Relaxed structures from a DFT study of interstitial F in amorphous Ga-Zn oxide (Ga:Zn = 2:1)

They can include metastable forms and reference structures, such as a clean host or a free molecule. Learned potentials proposed many of the starting structures, and made any amorphous part.

A periodic cell (FGa48O96Zn24, charge -1), relaxed in r2SCAN:
169
Lattice="12.7882 0 0 0 12.7882 0 0 0 12.7882" pbc="T T T"
O 8.812 6.279 0.15
O 8.484 10.596 0.101
O 12.434 1.575 0.158
O 5.93 5.426 0.222
Ga 2.316 7.728 0.155
Ga 5.736 3.583 0.276
Zn 5.106 9.126 0.496
O 7.095 2.383 0.622
O 0.962 6.503 0.61
Zn 7.057 6.977 0.684
O 11.125 11.937 0.66
O 3.705 0.714 0.782
Ga 0.005 12.74 0.958
Ga 11.858 3.147 1.15
O 4.014 7.575 1.078
Zn 1.989 4.735 1.23
O 10.968 9.049 1.247
O 1.538 9.085 1.246
Ga 4.301 11.841 1.348
O 7.949 0.058 1.413
O 5.765 10.718 1.526
Zn 9.912 0.293 1.636
Zn 12.605 8.093 1.623
Ga 7.553 11.021 1.628
Ga 9.473 5.813 1.772
O 4.95 3.321 1.94
O 0.738 3.491 1.924
O 10.77 4.532 1.873
O 10.464 2.076 2.011
Ga 6.969 1.421 2.213
Ga 3.968 1.817 2.274
O 7.601 7.909 2.311
O 8.155 4.68 2.503
Zn 9.481 8.837 2.586
O 5.385 0.598 2.718
O 2.654 5.681 2.78
Ga 4.048 6.867 2.803
O 3.196 11.445 2.768
O 0.38 12.639 2.768
Ga 9.441 3.359 2.859
Zn 2.459 9.534 2.864
O 10.029 6.989 3.059
O 8.385 10.376 3.122
Zn 6.297 4.316 3.179
O 5.624 6.126 3.202
O 7.858 2.317 3.55
O 0.255 7.384 3.493
O 10.205 12.443 3.487
O 2.706 1.909 3.584
O 3.839 8.508 3.644
Zn 0.909 3.029 3.772
Ga 1.827 12.063 3.832
Ga 6.96 7.221 3.86
Ga 11.832 0.129 4.076
Ga 1.47 6.085 4.134
Ga 11.367 7.357 4.244
O 1.297 10.299 4.2
O 10.913 9.183 4.356
Ga 8.921 11.528 4.448
Zn 5.55 12.426 4.385
O 12.295 1.847 4.487
O 9.835 3.64 4.733
F 5.148 3.789 4.69
O 7.478 12.683 4.685
O 0.423 4.709 4.753
Ga 12.498 10.023 5.005
O 7.764 6.029 5.065
Ga 8.161 1.514 5.22
Ga 4.619 9.015 5.211
O 5.175 10.788 5.26
Ga 3.137 1.639 5.4
O 2.791 6.418 5.378
O 6.12 7.974 5.353
O 1.956 0.157 5.463
Ga 9.35 5.284 5.454
O 12.236 11.812 5.516
Ga 11.022 2.453 5.621
O 10.987 6.176 5.612
O 4.839 0.993 5.684
Zn 3.749 4.734 5.787
O 9.804 1.104 5.964
O 9.414 11.056 6.128
O 2.684 3.162 6.257
Ga 12.397 5.112 6.432
O 12.352 8.856 6.423
Zn 6.46 6.352 6.55
Zn 10.32 9.35 6.453
O 7.391 2.41 6.692
O 3.59 8.939 6.767
O 11.776 3.409 6.949
Ga 5.535 11.186 7.014
Ga 0.768 12.696 6.981
Zn 2.283 7.19 7.09
Ga 5.883 1.39 7.152
O 5.052 5.19 7.174
O 8.963 5.053 7.284
Ga 10.342 12.328 7.268
O 1.159 5.513 7.433
O 9.267 8.027 7.428
O 11.918 0.717 7.471
O 6.605 12.525 7.602
O 6.215 9.693 7.801
O 1.112 11.036 7.775
O 3.89 11.636 7.774
Ga 8.378 3.441 7.978
Ga 2.742 10.146 7.956
O 1.921 1.033 8.085
Zn 2.025 3.03 8.084
Ga 12.658 9.575 8.093
O 11.072 10.724 8.078
O 11.53 5.812 8.235
Ga 7.735 8.741 8.193
Ga 9.86 6.45 8.291
Zn 4.937 8.291 8.329
O 6.698 7.202 8.393
O 1.502 8.617 8.489
O 4.787 1.735 8.578
Ga 11.739 2.276 8.566
O 3.489 6.997 8.721
Ga 3.498 0.385 8.76
O 9.824 2.596 8.807
Ga 4.319 5.334 8.829
O 9.291 12.574 8.812
Ga 0.309 5.303 9.051
O 0.303 3.445 9.324
O 7.18 3.805 9.269
O 11.52 8.635 9.322
Zn 7.396 11.919 9.314
O 3.104 4.062 9.37
O 8.392 9.949 9.473
O 3.709 9.618 9.627
Zn 7.15 5.714 9.729
Ga 10.28 10.019 9.667
Ga 9.173 1.251 9.909
O 9.007 6.34 9.939
Zn 6.024 2.417 10.003
Ga 2.535 8.069 10.014
O 11.949 1.323 10.207
O 7.323 0.985 10.34
O 5.324 5.583 10.35
O 0.867 6.272 10.47
O 3.629 12.498 10.47
Zn 12.507 8.11 10.798
Ga 4.495 10.888 10.797
O 6.335 10.927 10.776
Ga 3.255 3.501 11.119
O 11.021 10.887 11.106
Ga 0.161 2.454 11.248
O 1.99 2.218 11.333
O 1.384 8.823 11.4
O 9.446 8.832 11.448
Ga 7.653 9.648 11.432
Zn 11.207 12.785 11.445
O 4.947 2.868 11.545
Ga 9.666 7.023 11.53
O 3.462 7.432 11.49
O 9.618 1.073 11.67
O 11.442 6.923 11.917
Zn 2.631 0.522 11.956
Ga 0.001 5.702 12.035
Ga 4.544 6.042 11.973
O 12.297 3.976 12.157
O 6.506 8.383 12.17
Zn 7.816 0.993 12.278
O 3.15 4.797 12.436
Zn 1.772 10.37 12.501
O 1.205 12.117 12.545
O 3.828 10.605 12.572
Ga 10.37 10.208 12.734

A periodic cell (FGa48O96Zn24, charge -1), relaxed in HSE06:
169
Lattice="12.7882 0 0 0 12.7882 0 0 0 12.7882" pbc="T T T"
O 8.482 10.598 0.105
O 12.436 1.567 0.155
O 5.917 5.425 0.219
O 8.81 6.274 0.15
Ga 2.309 7.719 0.151
Ga 5.729 3.582 0.274
Zn 5.103 9.134 0.49
O 7.086 2.386 0.624
O 0.958 6.495 0.596
Zn 7.059 6.979 0.676
O 11.129 11.942 0.663
O 3.715 0.711 0.789
Ga 0.006 12.738 0.962
Ga 11.851 3.139 1.143
O 3.996 7.603 1.087
Zn 1.981 4.747 1.238
O 1.533 9.078 1.238
O 10.97 9.064 1.245
Ga 4.294 11.837 1.349
O 7.95 0.061 1.408
O 5.765 10.731 1.523
Zn 12.602 8.101 1.629
Ga 7.552 11.029 1.627
Zn 9.915 0.289 1.654
Ga 9.461 5.803 1.772
O 4.95 3.314 1.935
O 0.725 3.494 1.915
O 10.75 4.518 1.856
O 10.469 2.074 2.011
Ga 6.974 1.421 2.209
Ga 3.977 1.81 2.28
O 7.61 7.898 2.317
O 8.153 4.672 2.512
Zn 9.48 8.833 2.577
O 5.396 0.605 2.725
O 2.649 5.7 2.782
Ga 4.042 6.882 2.799
O 3.185 11.447 2.764
O 0.38 12.644 2.771
Ga 9.443 3.353 2.857
Zn 2.455 9.535 2.859
O 10.048 6.986 3.033
O 8.39 10.384 3.115
Zn 6.278 4.334 3.162
O 5.618 6.145 3.192
O 7.882 2.292 3.543
O 0.249 7.378 3.498
O 10.212 12.441 3.499
O 2.717 1.925 3.584
O 3.821 8.506 3.661
Zn 0.897 3.031 3.76
Ga 1.815 12.052 3.834
Ga 6.959 7.221 3.86
Ga 11.836 0.129 4.081
Ga 1.469 6.09 4.14
Ga 11.362 7.348 4.238
O 1.281 10.295 4.186
O 10.918 9.168 4.371
Ga 8.927 11.523 4.449
Zn 5.562 12.432 4.397
O 12.288 1.847 4.487
O 9.835 3.643 4.728
F 5.16 3.806 4.693
O 7.488 12.675 4.698
O 0.428 4.712 4.753
Ga 12.494 10.021 5.008
O 7.776 6.048 5.067
Ga 8.17 1.506 5.218
Ga 4.62 9.018 5.212
O 6.114 7.973 5.343
O 5.176 10.787 5.266
Ga 3.134 1.639 5.395
O 2.777 6.414 5.391
O 1.955 0.159 5.453
Ga 9.348 5.279 5.455
O 12.253 11.811 5.507
Ga 11.019 2.457 5.616
O 10.985 6.167 5.602
O 4.833 0.994 5.686
Zn 3.747 4.732 5.795
O 9.809 1.109 5.964
O 9.436 11.059 6.122
O 2.691 3.153 6.262
Ga 12.392 5.108 6.425
O 12.357 8.876 6.436
Zn 6.461 6.359 6.548
Zn 10.326 9.347 6.467
O 7.393 2.393 6.689
O 3.604 8.945 6.774
O 11.769 3.409 6.942
Ga 5.535 11.173 7.018
Ga 0.774 12.695 6.979
Ga 5.883 1.378 7.146
Zn 2.277 7.191 7.103
O 5.043 5.208 7.179
O 8.953 5.044 7.279
Ga 10.343 12.33 7.272
O 1.133 5.529 7.435
O 9.27 8.024 7.445
O 11.923 0.714 7.468
O 6.595 12.517 7.601
O 6.233 9.689 7.797
O 1.123 11.042 7.776
O 3.897 11.628 7.781
Ga 8.375 3.432 7.969
Ga 2.747 10.145 7.958
O 1.932 1.023 8.08
Zn 2.03 3.018 8.089
Ga 12.667 9.595 8.1
O 11.075 10.735 8.085
O 11.51 5.805 8.236
Ga 7.743 8.739 8.208
Ga 9.844 6.436 8.293
Zn 4.946 8.293 8.324
O 6.703 7.205 8.394
O 1.516 8.636 8.501
O 4.795 1.719 8.573
Ga 11.735 2.272 8.561
O 3.489 7.003 8.73
Ga 3.504 0.377 8.758
O 9.82 2.591 8.796
Ga 4.311 5.34 8.831
O 9.29 12.581 8.808
Ga 0.285 5.29 9.045
O 0.3 3.437 9.308
O 7.184 3.797 9.261
O 11.544 8.67 9.335
Zn 7.4 11.925 9.312
O 3.112 4.056 9.372
O 8.403 9.94 9.483
O 3.725 9.626 9.633
Zn 7.15 5.703 9.723
Ga 10.288 10.032 9.67
Ga 9.171 1.256 9.903
O 9.006 6.341 9.945
Zn 6.023 2.413 9.999
Ga 2.563 8.094 10.02
O 11.948 1.327 10.202
O 7.328 0.989 10.339
O 5.322 5.581 10.343
O 0.834 6.244 10.471
O 3.633 12.5 10.469
Zn 12.527 8.07 10.779
Ga 4.506 10.9 10.798
O 6.34 10.924 10.772
Ga 3.249 3.496 11.118
O 10.995 10.904 11.113
Ga 0.157 2.447 11.248
O 1.985 2.216 11.332
O 1.397 8.811 11.398
Ga 7.659 9.653 11.438
Zn 11.199 0.012 11.458
O 4.945 2.876 11.541
Ga 9.663 7.025 11.535
O 3.461 7.416 11.496
O 9.44 8.83 11.462
O 9.619 1.1 11.658
O 11.435 6.918 11.913
Zn 2.632 0.521 11.962
Ga 12.768 5.69 12.038
Ga 4.537 6.022 11.958
O 12.289 3.964 12.153
O 6.511 8.395 12.177
Zn 7.827 1.014 12.277
O 3.15 4.786 12.435
Zn 1.774 10.363 12.5
O 3.833 10.614 12.567
O 1.213 12.112 12.563
Ga 10.364 10.214 12.735

A periodic cell (Ga48O96Zn24), relaxed in r2SCAN:
168
Lattice="12.7882 0 0 0 12.7882 0 0 0 12.7882" pbc="T T T"
O 12.454 1.541 0.141
O 8.862 6.289 0.119
O 8.483 10.553 0.095
Ga 5.665 3.467 0.189
Ga 2.339 7.683 0.154
O 5.973 5.333 0.323
Zn 5.131 9.096 0.527
O 7.053 2.337 0.606
O 0.988 6.459 0.593
Zn 7.127 6.993 0.621
O 11.14 11.911 0.652
O 3.713 0.705 0.785
Ga 0.021 12.711 0.953
Ga 11.896 3.122 1.133
O 4.084 7.469 1.066
Zn 2.012 4.713 1.237
O 1.573 9.038 1.238
O 10.944 9.022 1.234
Ga 4.296 11.819 1.339
O 7.966 0.037 1.394
O 5.767 10.707 1.529
Zn 9.931 0.286 1.617
Zn 12.597 8.094 1.574
Ga 7.555 11.011 1.614
Ga 9.579 5.806 1.711
O 4.92 3.325 1.913
O 0.777 3.447 1.904
O 10.857 4.533 1.895
O 10.492 2.072 1.972
Ga 7 1.394 2.219
Ga 3.97 1.792 2.283
O 7.479 7.856 2.325
O 8.247 4.679 2.407
Zn 6.364 4.555 2.542
Zn 9.437 8.821 2.566
O 5.4 0.606 2.721
O 2.628 5.692 2.792
Ga 4.048 6.84 2.831
O 3.202 11.437 2.772
O 0.392 12.623 2.767
Ga 9.488 3.341 2.853
Zn 2.472 9.523 2.854
O 9.97 6.995 3.048
O 8.378 10.353 3.109
O 5.528 5.993 3.426
O 0.182 7.391 3.429
O 7.932 2.291 3.512
O 10.209 12.436 3.473
O 2.74 1.979 3.61
O 3.884 8.512 3.603
Zn 0.91 3.026 3.76
Ga 1.82 12.024 3.84
Ga 6.919 7.171 3.902
Ga 11.836 0.117 4.068
Ga 1.391 6.131 4.077
Ga 11.317 7.367 4.226
O 1.307 10.26 4.197
O 10.896 9.188 4.379
Ga 8.926 11.513 4.43
Zn 5.552 12.432 4.387
O 12.302 1.838 4.476
O 9.857 3.641 4.715
O 7.485 12.677 4.657
O 0.451 4.705 4.756
Ga 12.504 10.001 5.008
O 7.747 6.01 5.102
Ga 8.184 1.503 5.193
Ga 4.602 9.027 5.203
O 5.175 10.795 5.256
Ga 3.118 1.63 5.414
Ga 9.344 5.272 5.448
O 2.626 6.586 5.374
O 6.079 7.955 5.375
O 1.97 0.138 5.46
O 12.26 11.797 5.502
O 4.871 1.097 5.621
Ga 11.034 2.449 5.613
O 10.987 6.166 5.583
O 9.815 1.101 5.961
O 9.413 11.056 6.115
Zn 3.171 4.915 6.162
O 2.616 3.112 6.316
Ga 12.4 5.111 6.424
O 12.389 8.83 6.423
Zn 10.315 9.347 6.45
Zn 6.341 6.294 6.521
O 7.393 2.413 6.653
O 3.579 8.974 6.767
O 11.784 3.404 6.943
Ga 5.556 11.162 7.012
Ga 0.764 12.677 6.975
Ga 5.894 1.382 7.132
O 4.878 5.168 7.129
Zn 2.174 7.355 7.1
O 9.027 5.018 7.28
Ga 10.336 12.318 7.261
O 1.236 5.478 7.397
O 9.282 7.999 7.412
O 11.919 0.702 7.461
O 6.612 12.519 7.58
O 6.226 9.664 7.792
O 1.11 11.028 7.778
O 3.915 11.637 7.768
Ga 8.392 3.422 7.954
Ga 2.75 10.174 7.977
O 1.928 0.974 8.11
Ga 12.648 9.576 8.091
O 11.06 10.699 8.064
Zn 2.02 2.93 8.178
O 11.615 5.837 8.186
Ga 7.736 8.685 8.168
Ga 9.914 6.429 8.259
Zn 4.932 8.288 8.301
O 6.677 7.149 8.356
O 4.781 1.728 8.545
O 1.498 8.631 8.521
Ga 11.729 2.261 8.552
O 3.49 7.01 8.718
Ga 3.524 0.362 8.776
O 9.821 2.581 8.806
O 9.294 12.557 8.808
Ga 4.33 5.356 8.875
Ga 0.377 5.27 9.025
O 7.152 3.808 9.203
O 0.308 3.419 9.312
O 11.52 8.611 9.312
Zn 7.409 11.903 9.296
O 3.085 4.086 9.378
O 8.383 9.912 9.445
O 3.716 9.626 9.634
Zn 7.172 5.701 9.704
Ga 10.27 9.987 9.663
Ga 9.186 1.232 9.911
Zn 6.038 2.396 9.947
O 9.045 6.314 9.903
Ga 2.573 8.071 10.03
O 11.933 1.308 10.193
O 7.329 0.978 10.322
O 5.354 5.568 10.404
O 0.889 6.239 10.456
O 3.656 12.488 10.486
Zn 12.541 8.082 10.762
Ga 4.517 10.877 10.812
O 6.353 10.921 10.773
Ga 3.233 3.501 11.11
O 11.019 10.871 11.091
Ga 0.154 2.424 11.239
O 1.985 2.2 11.305
O 1.404 8.79 11.403
O 9.454 8.819 11.414
Ga 7.659 9.631 11.405
Zn 11.21 12.764 11.439
O 4.911 2.792 11.468
Ga 9.708 7.017 11.479
O 3.488 7.398 11.499
O 9.616 1.045 11.674
O 11.473 6.916 11.912
Zn 2.635 0.515 11.956
Ga 0.016 5.674 12.018
O 12.302 3.951 12.144
Ga 4.591 6.039 12.054
O 6.505 8.36 12.146
Zn 7.809 0.954 12.265
O 3.222 4.75 12.474
Zn 1.791 10.338 12.492
O 3.845 10.57 12.581
O 1.237 12.086 12.557
Ga 10.374 10.196 12.721
